Relaxed structures: F-43m ZnS(100) on Fm-3m RbH(100)

10 cells of ZnS(100) on 8 of RbH(100), with [02-1] along [001]; the film is strained by −0.7% and −0.7% in the plane and +0.9% along its normal. The learned potential PET-MAD placed the film on the substrate, for up to three pairs of terminations. DFT then relaxed up to 6 Å on each side of the interface, with the rest of the substrate held and the rest of the film rigid, and the same atoms of each slab alone.

The interface (56 H, 56 Rb, 70 S and 70 Zn atoms), relaxed in r2SCAN+rVV10:
252
Lattice="8.4297 8.4297 0 -8.4297 8.4297 0 0 0 51.2" pbc="T T F"
Rb -0.001 4.213 6.838
Rb 4.214 4.214 6.838
Rb -4.216 8.428 6.838
Rb -0.001 8.428 6.838
Rb 4.214 8.428 6.838
Rb 8.428 8.428 6.838
Rb -0.001 12.643 6.838
Rb 4.214 12.643 6.838
H 2.102 2.103 6.912
H -2.113 6.318 6.912
H 2.102 6.318 6.912
H 6.317 6.318 6.912
H -2.113 10.533 6.912
H 2.102 10.533 6.912
H 6.317 10.533 6.912
H 2.102 14.748 6.912
H -0.002 0.002 9.804
Rb -2.098 2.116 9.818
Rb 2.117 2.116 9.818
H -4.217 4.217 9.804
H -0.002 4.217 9.804
H 4.213 4.217 9.804
Rb -6.313 6.331 9.818
Rb -2.098 6.331 9.818
Rb 2.117 6.33 9.818
Rb 6.332 6.331 9.818
H -4.217 8.431 9.804
H -0.002 8.431 9.804
H 4.213 8.431 9.804
Rb -2.098 10.545 9.818
Rb 2.117 10.545 9.818
H -0.002 12.646 9.804
Rb 0 0 12.799
H -2.107 2.107 12.799
H 2.107 2.107 12.799
Rb -4.215 4.215 12.799
Rb 0 4.215 12.799
Rb 4.215 4.215 12.799
H -6.322 6.322 12.799
H -2.107 6.322 12.799
H 2.107 6.322 12.799
H 6.322 6.322 12.799
Rb -4.215 8.43 12.799
Rb 0 8.43 12.799
Rb 4.215 8.43 12.799
H -2.107 10.537 12.799
H 2.107 10.537 12.799
Rb 0 12.645 12.799
H 0 0 15.779
Rb -2.107 2.107 15.779
Rb 2.107 2.107 15.779
H -4.215 4.215 15.779
H 0 4.215 15.779
H 4.215 4.215 15.779
Rb -6.322 6.322 15.779
Rb -2.107 6.322 15.779
Rb 2.107 6.322 15.779
Rb 6.322 6.322 15.779
H -4.215 8.43 15.779
H 0 8.43 15.779
H 4.215 8.43 15.779
Rb -2.107 10.537 15.779
Rb 2.107 10.537 15.779
H 0 12.645 15.779
Rb 0 0 18.759
H -2.107 2.107 18.759
H 2.107 2.107 18.759
Rb -4.215 4.215 18.759
Rb 0 4.215 18.759
Rb 4.215 4.215 18.759
H -6.322 6.322 18.759
H -2.107 6.322 18.759
H 2.107 6.322 18.759
H 6.322 6.322 18.759
Rb -4.215 8.43 18.759
Rb 0 8.43 18.759
Rb 4.215 8.43 18.759
H -2.107 10.537 18.759
H 2.107 10.537 18.759
Rb 0 12.645 18.759
Rb 6.248 6.396 21.644
H 0.032 12.704 21.648
H -0.035 4.125 21.749
H 4.223 4.227 21.687
Rb 2.136 6.316 21.72
Rb -6.235 6.376 21.726
H -4.051 8.335 21.666
H -8.415 8.438 21.745
Rb -6.186 10.438 21.653
Rb -2.119 10.545 21.698
Rb -2.022 6.308 21.778
H 0.033 8.443 21.785
H 4.122 8.568 21.792
Rb 6.342 10.445 21.806
Rb 2.053 10.601 21.753
H -4.121 4.152 21.927
H 6.086 6.493 24.354
H -6.021 10.396 24.356
H -1.892 10.579 24.434
H 1.899 6.32 24.457
H -6.178 6.361 24.486
Rb -0.344 13.064 24.534
Rb 0.49 3.862 24.685
Rb -8.131 8.252 24.846
Rb -4.153 12.625 24.817
Rb 0.05 8.53 24.937
Rb -4.303 4.416 25.018
Rb 3.997 8.072 25.217
H -1.733 1.792 25.29
H -1.715 5.795 25.332
Rb -4.014 8.721 25.265
H 1.741 11.228 25.277
Zn 6.341 9.891 26.823
Zn 1.312 11.199 26.836
Zn -1.216 5.941 26.862
S 6.846 7.866 27.716
S 0.036 4.355 27.841
S -1.681 7.917 27.822
S 1.848 9.283 27.84
S -6.778 9.689 27.821
S -3.202 10.985 27.84
S 0.131 12.877 27.768
S -4.854 5.929 27.909
S 3.368 6.268 27.854
S 5.009 11.336 27.873
Zn -5.981 7.723 27.991
Zn 4.427 4.48 28.409
Zn 5.159 7.162 29.134
Zn -1.426 11.892 29.142
Zn -0.047 0.29 29.211
Zn -1.665 3.613 29.235
Zn 1.626 5.361 29.169
Zn 0.078 8.62 29.173
Zn -4.98 10.317 29.237
Zn 3.442 10.282 29.211
Zn 1.759 13.57 29.241
Zn -3.209 6.957 29.266
S 2.612 3.644 30.542
S -2.447 13.695 30.451
S 0.91 15.396 30.509
S -0.783 1.945 30.613
S -2.447 5.279 30.64
S 0.893 6.981 30.614
S -4.166 8.629 30.598
S 4.308 8.666 30.629
S -0.74 10.285 30.605
S 2.608 11.962 30.622
Zn 0.933 2.76 31.937
Zn -4.149 4.428 31.945
Zn 4.322 4.456 31.926
Zn -5.86 7.784 31.944
Zn 2.601 7.803 31.936
Zn -2.456 9.489 31.939
Zn -0.769 14.547 31.916
Zn -0.761 6.122 31.96
Zn 5.987 9.507 31.96
Zn 0.912 11.162 31.955
S 0.075 4.433 33.293
S -4.983 6.119 33.293
S 3.447 6.119 33.293
S -1.611 7.805 33.293
S 6.819 7.805 33.293
S -6.669 9.491 33.293
S 1.761 9.491 33.293
S -3.297 11.177 33.293
S 5.133 11.177 33.293
S 0.075 12.863 33.293
Zn 0.075 0.218 34.648
Zn -1.611 3.59 34.648
Zn 1.761 5.276 34.648
Zn -3.297 6.962 34.648
Zn 5.133 6.962 34.648
Zn 0.075 8.648 34.648
Zn -4.983 10.334 34.648
Zn 3.447 10.334 34.648
Zn -1.611 12.02 34.648
Zn 1.761 13.706 34.648
S -0.768 1.904 36.003
S 2.604 3.59 36.003
S -2.454 5.276 36.003
S 0.918 6.962 36.003
S -4.14 8.648 36.003
S 4.29 8.648 36.003
S -0.768 10.334 36.003
S 2.604 12.02 36.003
S -2.454 13.706 36.003
S 0.918 15.392 36.003
Zn 0.918 2.747 37.358
Zn -4.14 4.433 37.358
Zn 4.29 4.433 37.358
Zn -0.768 6.119 37.358
Zn -5.826 7.805 37.358
Zn 2.604 7.805 37.358
Zn -2.454 9.491 37.358
Zn 5.976 9.491 37.358
Zn 0.918 11.177 37.358
Zn -0.768 14.549 37.358
S 0.075 4.433 38.713
S -4.983 6.119 38.713
S 3.447 6.119 38.713
S -1.611 7.805 38.713
S 6.819 7.805 38.713
S -6.669 9.491 38.713
S 1.761 9.491 38.713
S -3.297 11.177 38.713
S 5.133 11.177 38.713
S 0.075 12.863 38.713
Zn 0.074 0.218 40.046
Zn 1.76 5.276 40.046
Zn -3.298 6.962 40.046
Zn 3.446 10.334 40.046
Zn -1.612 12.02 40.046
Zn -1.611 3.59 40.066
Zn 5.133 6.962 40.066
Zn 0.075 8.648 40.066
Zn -4.983 10.333 40.066
Zn 1.761 13.705 40.066
S -0.765 1.889 41.418
S 2.595 3.602 41.418
S -2.463 5.288 41.418
S 0.921 6.947 41.418
S -4.137 8.633 41.418
S 4.281 8.66 41.418
S -0.777 10.346 41.418
S 2.607 12.005 41.418
S -2.451 13.691 41.418
S 0.909 15.404 41.418
Zn 0.914 2.747 42.781
Zn -4.144 4.433 42.781
Zn 4.285 4.433 42.783
Zn -0.772 6.119 42.783
Zn -5.83 7.805 42.783
Zn 2.6 7.805 42.781
Zn -2.458 9.491 42.781
Zn 5.971 9.491 42.783
Zn 0.914 11.177 42.783
Zn -0.772 14.548 42.781
S -0.124 4.334 44.183
S -5.181 6.02 44.183
S 3.642 6.219 44.186
S 6.62 7.706 44.183
S -1.416 7.905 44.186
S 1.563 9.392 44.183
S -6.474 9.591 44.186
S -3.495 11.078 44.183
S 5.328 11.277 44.186
S 0.27 12.963 44.186
Zn 0.073 0.219 44.393
Zn 1.759 5.277 44.393
Zn -3.299 6.963 44.393
Zn 3.445 10.335 44.393
Zn -1.613 12.021 44.393

The strained slab of F-43m ZnS(100) alone (70 S and 70 Zn atoms), relaxed in r2SCAN+rVV10:
140
Lattice="8.4297 8.4297 0 -8.4297 8.4297 0 0 0 30.24" pbc="T T F"
Zn 4.303 4.443 6.732
Zn -0.753 6.13 6.732
Zn -5.812 7.816 6.73
Zn 5.991 9.502 6.731
Zn 0.932 11.188 6.731
S 0.189 4.246 6.938
S -4.869 5.932 6.936
S 3.364 6.328 6.938
S 6.932 7.617 6.936
S -1.694 8.014 6.938
S 1.874 9.304 6.937
S -6.753 9.7 6.936
S -3.183 10.988 6.937
S 5.049 11.385 6.937
S -0.008 13.072 6.937
Zn 0.092 0.227 8.334
Zn -1.594 3.597 8.337
Zn 1.778 5.285 8.335
Zn -3.28 6.971 8.335
Zn 5.15 6.97 8.337
Zn 0.092 8.656 8.337
Zn -4.966 10.341 8.336
Zn 3.463 10.343 8.335
Zn -1.594 12.028 8.335
Zn 1.778 13.714 8.336
S -0.764 1.906 9.705
S 2.635 3.606 9.704
S -2.423 5.293 9.704
S 0.921 6.964 9.705
S -4.137 8.65 9.705
S 4.32 8.664 9.704
S -0.737 10.351 9.704
S 2.607 12.023 9.704
S -2.451 13.707 9.704
S 0.948 15.408 9.704
Zn 0.935 2.758 11.047
Zn -4.123 4.444 11.046
Zn 2.621 7.816 11.047
Zn -2.437 9.502 11.047
Zn -0.751 14.559 11.046
Zn 4.306 4.443 11.068
Zn -0.751 6.13 11.068
Zn -5.81 7.815 11.068
Zn 5.992 9.501 11.068
Zn 0.935 11.187 11.068
S 0.09 4.443 12.41
S -4.968 6.129 12.41
S 3.462 6.129 12.41
S -1.596 7.815 12.41
S 6.834 7.815 12.41
S -6.654 9.501 12.41
S 1.776 9.501 12.41
S -3.282 11.187 12.41
S 5.148 11.187 12.41
S 0.09 12.873 12.41
Zn 0.09 0.228 13.765
Zn -1.596 3.6 13.765
Zn 1.776 5.286 13.765
Zn -3.282 6.972 13.765
Zn 5.148 6.972 13.765
Zn 0.09 8.658 13.765
Zn -4.968 10.344 13.765
Zn 3.462 10.344 13.765
Zn -1.596 12.03 13.765
Zn 1.776 13.716 13.765
S -0.753 1.914 15.12
S 2.619 3.6 15.12
S -2.439 5.286 15.12
S 0.933 6.972 15.12
S -4.125 8.658 15.12
S 4.305 8.658 15.12
S -0.753 10.344 15.12
S 2.619 12.03 15.12
S -2.439 13.716 15.12
S 0.933 15.402 15.12
Zn 0.933 2.757 16.475
Zn -4.125 4.443 16.475
Zn 4.305 4.443 16.475
Zn -0.753 6.129 16.475
Zn -5.811 7.815 16.475
Zn 2.619 7.815 16.475
Zn -2.439 9.501 16.475
Zn 5.991 9.501 16.475
Zn 0.933 11.187 16.475
Zn -0.753 14.559 16.475
S 0.09 4.443 17.83
S -4.968 6.129 17.83
S 3.462 6.129 17.83
S -1.596 7.815 17.83
S 6.834 7.815 17.83
S -6.654 9.501 17.83
S 1.776 9.501 17.83
S -3.282 11.187 17.83
S 5.148 11.187 17.83
S 0.09 12.873 17.83
Zn 0.09 0.228 19.163
Zn -1.596 3.6 19.183
Zn 1.776 5.286 19.163
Zn -3.282 6.972 19.163
Zn 5.148 6.972 19.183
Zn 0.09 8.657 19.183
Zn -4.968 10.343 19.183
Zn 3.461 10.344 19.163
Zn -1.596 12.03 19.163
Zn 1.776 13.715 19.183
S -0.75 1.899 20.535
S 2.61 3.612 20.535
S -2.448 5.298 20.535
S 0.936 6.957 20.535
S -4.121 8.643 20.535
S 4.296 8.67 20.535
S -0.762 10.356 20.535
S 2.622 12.015 20.535
S -2.436 13.701 20.535
S 0.924 15.414 20.535
Zn 0.929 2.757 21.898
Zn -4.128 4.443 21.898
Zn 4.301 4.443 21.9
Zn -0.757 6.129 21.9
Zn -5.815 7.815 21.9
Zn 2.615 7.815 21.898
Zn -2.442 9.501 21.898
Zn 5.987 9.501 21.9
Zn 0.929 11.187 21.9
Zn -0.757 14.558 21.898
S -0.108 4.344 23.3
S -5.166 6.03 23.3
S 3.657 6.229 23.303
S 6.636 7.716 23.3
S -1.401 7.915 23.303
S 1.578 9.402 23.3
S -6.458 9.601 23.303
S -3.48 11.088 23.3
S 5.343 11.287 23.303
S 0.285 12.973 23.303
Zn 0.089 0.229 23.51
Zn 1.774 5.287 23.51
Zn -3.283 6.973 23.51
Zn 3.46 10.345 23.51
Zn -1.598 12.031 23.51

The interface (56 H, 56 Rb, 70 S and 70 Zn atoms), relaxed in r2SCAN+rVV10:
252
Lattice="8.4297 8.4297 0 -8.4297 8.4297 0 0 0 53.76" pbc="T T F"
H 2.102 2.103 6.739
Rb -0.001 4.213 6.665
Rb 4.214 4.214 6.665
H -2.113 6.318 6.739
H 2.102 6.318 6.739
H 6.317 6.318 6.739
Rb -4.216 8.428 6.665
Rb -0.001 8.428 6.665
Rb 4.214 8.428 6.665
Rb 8.428 8.428 6.665
H -2.113 10.533 6.739
H 2.102 10.533 6.739
H 6.317 10.533 6.739
Rb -0.001 12.643 6.665
Rb 4.214 12.643 6.665
H 2.102 14.748 6.739
H -0.002 0.002 9.63
Rb -2.098 2.116 9.645
Rb 2.117 2.116 9.645
H -4.217 4.217 9.63
H -0.002 4.217 9.63
H 4.213 4.217 9.63
Rb -6.313 6.331 9.645
Rb -2.098 6.331 9.645
Rb 2.117 6.33 9.645
Rb 6.332 6.331 9.645
H -4.217 8.431 9.63
H -0.002 8.431 9.63
H 4.213 8.431 9.63
Rb -2.098 10.545 9.645
Rb 2.117 10.545 9.645
H -0.002 12.646 9.63
Rb 0 0 12.625
H -2.107 2.107 12.625
H 2.107 2.107 12.625
Rb -4.215 4.215 12.625
Rb 0 4.215 12.625
Rb 4.215 4.215 12.625
H -6.322 6.322 12.625
H -2.107 6.322 12.625
H 2.107 6.322 12.625
H 6.322 6.322 12.625
Rb -4.215 8.43 12.625
Rb 0 8.43 12.625
Rb 4.215 8.43 12.625
H -2.107 10.537 12.625
H 2.107 10.537 12.625
Rb 0 12.645 12.625
H 0 0 15.605
Rb -2.107 2.107 15.605
Rb 2.107 2.107 15.605
H -4.215 4.215 15.605
H 0 4.215 15.605
H 4.215 4.215 15.605
Rb -6.322 6.322 15.605
Rb -2.107 6.322 15.605
Rb 2.107 6.322 15.605
Rb 6.322 6.322 15.605
H -4.215 8.43 15.605
H 0 8.43 15.605
H 4.215 8.43 15.605
Rb -2.107 10.537 15.605
Rb 2.107 10.537 15.605
H 0 12.645 15.605
Rb 0 0 18.586
H -2.107 2.107 18.586
H 2.107 2.107 18.586
Rb -4.215 4.215 18.586
Rb 0 4.215 18.586
Rb 4.215 4.215 18.586
H -6.322 6.322 18.586
H -2.107 6.322 18.586
H 2.107 6.322 18.586
H 6.322 6.322 18.586
Rb -4.215 8.43 18.586
Rb 0 8.43 18.586
Rb 4.215 8.43 18.586
H -2.107 10.537 18.586
H 2.107 10.537 18.586
Rb 0 12.645 18.586
H -8.423 8.424 21.544
Rb -2.117 2.128 21.585
H 0.022 4.199 21.595
Rb -2.101 6.3 21.582
Rb 2.121 6.324 21.586
Rb 6.292 6.315 21.584
H -4.228 8.406 21.579
H -0.003 8.42 21.594
H 4.223 8.445 21.586
Rb -6.295 10.548 21.589
Rb -2.119 10.522 21.581
Rb 2.103 10.535 21.581
H -4.209 12.639 21.595
H -0.02 12.648 21.584
H 4.209 12.639 21.594
Rb 2.116 14.719 21.578
H -2.109 2.15 24.503
H -2.064 6.291 24.454
H 2.146 6.349 24.455
H 6.287 6.357 24.515
H -6.279 10.527 24.536
H -2.136 10.495 24.46
H 2.051 10.527 24.453
H 2.097 14.698 24.527
Rb 0.004 16.839 24.467
Rb -4.221 8.396 24.621
Rb -0.044 12.62 24.611
Rb 0.045 4.194 24.669
Rb -0.006 8.399 24.653
Rb 4.21 8.492 24.676
Rb -4.219 4.218 24.751
Rb 4.229 4.232 24.762
S -0.054 0.424 27.731
S 1.65 5.452 27.665
S -3.314 6.909 27.676
S 3.358 10.455 27.665
S -1.682 12.019 27.683
Zn 0.412 4.726 29.315
Zn 2.958 6.017 29.318
Zn -4.672 6.393 29.305
Zn -2.089 7.668 29.312
Zn 7.118 8.092 29.329
Zn -7.125 9.399 29.334
Zn 2.079 9.794 29.304
Zn 4.666 11.056 29.31
Zn -2.992 11.44 29.324
Zn -0.421 12.749 29.309
S 0.845 2.849 30.609
S -4.225 4.51 30.601
S 4.207 4.522 30.583
S -0.845 6.199 30.608
S -5.903 7.885 30.586
S 2.521 7.907 30.593
S -2.539 9.554 30.591
S 5.888 9.579 30.615
S 0.832 11.267 30.593
S -0.852 14.635 30.587
Zn -0.858 2.018 31.969
Zn 2.54 3.662 31.975
Zn -2.528 5.335 31.966
Zn 0.826 7.077 31.966
Zn -4.235 8.749 31.971
Zn 4.213 8.715 31.976
Zn -0.841 10.392 31.96
Zn 2.508 12.127 31.967
Zn -2.549 13.816 31.963
Zn 0.848 15.454 31.962
S -0.006 0.303 33.304
S -1.694 3.676 33.337
S 1.68 5.368 33.31
S -3.38 7.045 33.31
S 5.05 7.046 33.332
S -0.009 8.736 33.334
S -5.063 10.418 33.332
S 3.361 10.422 33.313
S -1.695 12.104 33.301
S 1.677 13.793 33.332
Zn -0.008 4.519 34.675
Zn -5.066 6.205 34.675
Zn 3.364 6.205 34.675
Zn -1.694 7.891 34.675
Zn 6.736 7.891 34.675
Zn -6.752 9.577 34.675
Zn 1.678 9.577 34.675
Zn -3.38 11.263 34.675
Zn 5.05 11.263 34.675
Zn -0.008 12.949 34.675
S 0.835 2.833 36.03
S -4.223 4.519 36.03
S 4.207 4.519 36.03
S -0.851 6.205 36.03
S -5.909 7.891 36.03
S 2.521 7.891 36.03
S -2.537 9.577 36.03
S 5.893 9.577 36.03
S 0.835 11.263 36.03
S -0.851 14.635 36.03
Zn -0.851 1.99 37.385
Zn 2.521 3.676 37.385
Zn -2.537 5.362 37.385
Zn 0.835 7.048 37.385
Zn -4.223 8.734 37.385
Zn 4.207 8.734 37.385
Zn -0.851 10.42 37.385
Zn 2.521 12.106 37.385
Zn -2.537 13.792 37.385
Zn 0.835 15.478 37.385
S -0.008 0.305 38.74
S -1.694 3.676 38.74
S 1.678 5.362 38.74
S -3.38 7.048 38.74
S 5.05 7.048 38.74
S -0.008 8.734 38.74
S -5.066 10.42 38.74
S 3.364 10.42 38.74
S -1.694 12.106 38.74
S 1.678 13.792 38.74
Zn -0.008 4.519 40.096
Zn -5.066 6.205 40.096
Zn 3.364 6.205 40.096
Zn -1.694 7.891 40.096
Zn 6.736 7.891 40.096
Zn -6.752 9.577 40.096
Zn 1.678 9.577 40.096
Zn -3.38 11.263 40.096
Zn 5.05 11.263 40.096
Zn -0.008 12.949 40.096
S 0.833 2.833 41.435
S -4.225 4.519 41.435
S 2.519 7.891 41.435
S -2.539 9.576 41.435
S -0.853 14.634 41.435
S 4.205 4.518 41.462
S -0.853 6.204 41.462
S -5.911 7.89 41.462
S 5.891 9.576 41.462
S 0.833 11.262 41.462
Zn -0.833 2.003 42.802
Zn 2.496 3.665 42.801
Zn -2.562 5.351 42.801
Zn 0.853 7.061 42.802
Zn -4.205 8.746 42.802
Zn 4.181 8.723 42.801
Zn -0.876 10.409 42.801
Zn 2.539 12.118 42.802
Zn -2.519 13.804 42.802
Zn 0.81 15.467 42.801
S -0.011 0.305 44.167
S -1.698 3.676 44.168
S 1.674 5.363 44.167
S -3.383 7.049 44.167
S 5.046 7.048 44.168
S -0.012 8.734 44.168
S -5.07 10.42 44.168
S 3.36 10.421 44.167
S -1.697 12.106 44.167
S 1.674 13.792 44.168
Zn -0.207 4.916 45.446
Zn 3.56 5.808 45.445
Zn -5.265 6.602 45.446
Zn -1.498 7.494 45.445
Zn 6.537 8.288 45.446
Zn -6.556 9.18 45.445
Zn 1.479 9.974 45.446
Zn 5.246 10.866 45.445
Zn -3.579 11.659 45.446
Zn 0.188 12.552 45.445
S 4.197 4.515 47.06
S -0.861 6.201 47.06
S -5.919 7.887 47.06
S 5.883 9.573 47.06
S 0.825 11.259 47.06

The strained slab of F-43m ZnS(100) alone (70 S and 70 Zn atoms), relaxed in r2SCAN+rVV10:
140
Lattice="8.4297 8.4297 0 -8.4297 8.4297 0 0 0 33.6" pbc="T T F"
S -0.005 0.305 7.107
S 1.682 5.36 7.107
S -3.375 7.044 7.106
S 3.368 10.419 7.107
S -1.69 12.104 7.107
Zn 0.397 4.724 8.733
Zn 2.959 6.005 8.736
Zn -4.66 6.409 8.733
Zn -2.099 7.691 8.735
Zn 7.142 8.095 8.733
Zn -7.156 9.377 8.736
Zn 2.084 9.782 8.733
Zn 4.645 11.062 8.736
Zn -2.974 11.468 8.733
Zn -0.413 12.748 8.736
S 0.835 2.835 10.019
S -4.223 4.521 10.019
S 4.208 4.521 10.019
S -0.85 6.207 10.019
S -5.907 7.892 10.018
S 2.521 7.893 10.019
S -2.537 9.579 10.019
S 5.894 9.578 10.019
S 0.836 11.264 10.019
S -0.85 14.637 10.019
Zn -0.861 2.014 11.386
Zn 2.532 3.656 11.385
Zn -2.525 5.342 11.384
Zn 0.825 7.072 11.386
Zn 4.218 8.714 11.385
Zn -4.233 8.758 11.386
Zn -0.84 10.4 11.384
Zn 2.511 12.13 11.386
Zn -2.547 13.816 11.386
Zn 0.847 15.458 11.384
S -0.007 0.306 12.727
S -1.693 3.679 12.749
S 1.679 5.364 12.727
S -3.379 7.05 12.727
S 5.05 7.051 12.749
S -0.008 8.736 12.749
S -5.065 10.422 12.749
S 3.365 10.422 12.727
S -1.693 12.108 12.727
S 1.679 13.794 12.749
Zn -0.008 4.522 14.09
Zn -5.066 6.208 14.09
Zn 3.364 6.208 14.09
Zn -1.694 7.894 14.09
Zn 6.736 7.894 14.09
Zn -6.752 9.58 14.09
Zn 1.678 9.58 14.09
Zn -3.38 11.266 14.09
Zn 5.05 11.266 14.09
Zn -0.008 12.952 14.09
S 0.835 2.837 15.445
S -4.223 4.522 15.445
S 4.207 4.522 15.445
S -0.851 6.208 15.445
S -5.909 7.894 15.445
S 2.521 7.894 15.445
S -2.537 9.58 15.445
S 5.893 9.58 15.445
S 0.835 11.266 15.445
S -0.851 14.638 15.445
Zn -0.851 1.994 16.801
Zn 2.521 3.679 16.801
Zn -2.537 5.366 16.801
Zn 0.835 7.051 16.801
Zn -4.223 8.737 16.801
Zn 4.207 8.737 16.801
Zn -0.851 10.423 16.801
Zn 2.521 12.109 16.801
Zn -2.537 13.795 16.801
Zn 0.835 15.481 16.801
S -0.008 0.308 18.156
S -1.694 3.679 18.156
S 1.678 5.365 18.156
S -3.38 7.051 18.156
S 5.05 7.051 18.156
S -0.008 8.737 18.156
S -5.066 10.423 18.156
S 3.364 10.423 18.156
S -1.694 12.109 18.156
S 1.678 13.795 18.156
Zn -0.008 4.522 19.511
Zn -5.066 6.208 19.511
Zn 3.364 6.208 19.511
Zn -1.694 7.894 19.511
Zn 6.736 7.894 19.511
Zn -6.752 9.58 19.511
Zn 1.678 9.58 19.511
Zn -3.38 11.266 19.511
Zn 5.05 11.266 19.511
Zn -0.008 12.952 19.511
S 0.833 2.836 20.85
S -4.225 4.522 20.85
S 2.519 7.894 20.85
S -2.539 9.579 20.85
S -0.853 14.637 20.85
S 4.205 4.521 20.878
S -0.853 6.207 20.878
S -5.911 7.893 20.878
S 5.891 9.579 20.878
S 0.833 11.265 20.878
Zn -0.833 2.006 22.217
Zn 2.496 3.668 22.216
Zn -2.562 5.354 22.216
Zn 0.853 7.064 22.217
Zn -4.205 8.749 22.217
Zn 4.182 8.726 22.216
Zn -0.876 10.412 22.216
Zn 2.539 12.121 22.217
Zn -2.519 13.807 22.217
Zn 0.81 15.47 22.216
S -0.011 0.308 23.582
S -1.698 3.679 23.583
S 1.675 5.366 23.582
S -3.383 7.052 23.582
S 5.046 7.051 23.583
S -0.012 8.737 23.583
S -5.07 10.423 23.583
S 3.36 10.424 23.582
S -1.697 12.11 23.582
S 1.674 13.795 23.583
Zn -0.207 4.919 24.862
Zn 3.56 5.811 24.86
Zn -5.265 6.605 24.862
Zn -1.498 7.497 24.86
Zn 6.537 8.291 24.862
Zn -6.556 9.183 24.86
Zn 1.479 9.977 24.862
Zn 5.246 10.869 24.86
Zn -3.579 11.663 24.862
Zn 0.188 12.555 24.86
S 4.197 4.518 26.475
S -0.861 6.204 26.475
S -5.919 7.89 26.475
S 5.883 9.576 26.475
S 0.825 11.262 26.475
